SrCo3O4 (Cmmm)

This crystal was built from SrCu3O4 (Cmmm; itself a constructed crystal) by replacing Cu by Co. The last r2SCAN run on this cell left a force of 0.23 eV/Å and a stress of 2.6 GPa, so it isn't at rest in the electronic state that this run found.

How was it computed?
Our DFT code relaxed the cell in r2SCAN, with our DFT code's soft PAW datasets, plane waves to 500 eV, Gaussian smearing of 0.1 eV. A copy was also relaxed with PBEsol (our DFT code).

Computing times, on virtual CPUs of a shared AMD EPYC server
Method | k-points | One run
r2SCAN (our DFT code) | 8×8×11 | 2.8 min on 1 CPU
r2SCAN (VASP) | 8×8×11 | not given
PBEsol (our DFT code) | 8×8×11 | 84 s on 1 CPU
r2SCAN-L (VASP) | 8×8×11 | not given
r2SCAN+rVV10 (our DFT code) | 8×8×11 | 1.7 min on 1 CPU
HSE06 (VASP) | 5×5×6 | not given
One run is the wall time to compute the 8-atom cell from scratch, at fixed geometry with those k-points, plus any analysis of its bands, orbitals and charges, which differs between methods.

r2SCAN tends to overstate a metal's moments. r2SCAN often misses the gap of magnetic compounds like this one. Bulk SrCo3O4 was computed with parallel spins. At its relaxed geometry under PBEsol, the lower of two antiparallel starts ends about 70 meV per magnetic atom higher, and no other order was tried.

What does the calculation predict?
Method | Formation energy (eV/atom) | Spin moment per atom (μB) | Volume per atom (Å³) | Bulk modulus (GPa)
r2SCAN | −1.427 | 0.63 | 13.07 | n/a
PBEsol | −1.226 | 0.63 | 12.64 | 93

It has no band gap in r2SCAN, and the states at the Fermi level are mainly Co d. In VASP, r2SCAN converged to another spin state. PBEsol+U in the program VASP disagrees on the spin moment per atom, giving 1.12 μB. r2SCAN+rVV10 in our DFT code disagrees on the spin moment per atom, giving 1.00 μB. The hybrid HSE06 in our DFT code has no result, as its electronic state failed the program's own checks. The hybrid HSE12s in our DFT code has no result, as its electronic state failed the program's own checks.

What is known of its stability?
At 0 K, PBEsol finds no imaginary vibration at the zone centre, though the machine-learned potential MACE-MPA-0 finds it unstable, with imaginary vibration in a supercell of 64 atoms (down to 42i cm⁻¹).

Where are the atoms?
The crystal is orthorhombic (Cmmm). Its primitive cell in extended XYZ format, in Å:
8
Lattice="2.7183 -5.3978 0 2.7183 5.3978 0 0 0 3.5627" pbc="T T T"
O 1.372 1.415 1.781
O 4.064 -1.415 1.781
O 1.372 -1.415 1.781
O 4.064 1.415 1.781
Co 2.718 0 1.781
Co 2.718 -2.711 1.781
Co 2.718 2.711 1.781
Sr 0 0 0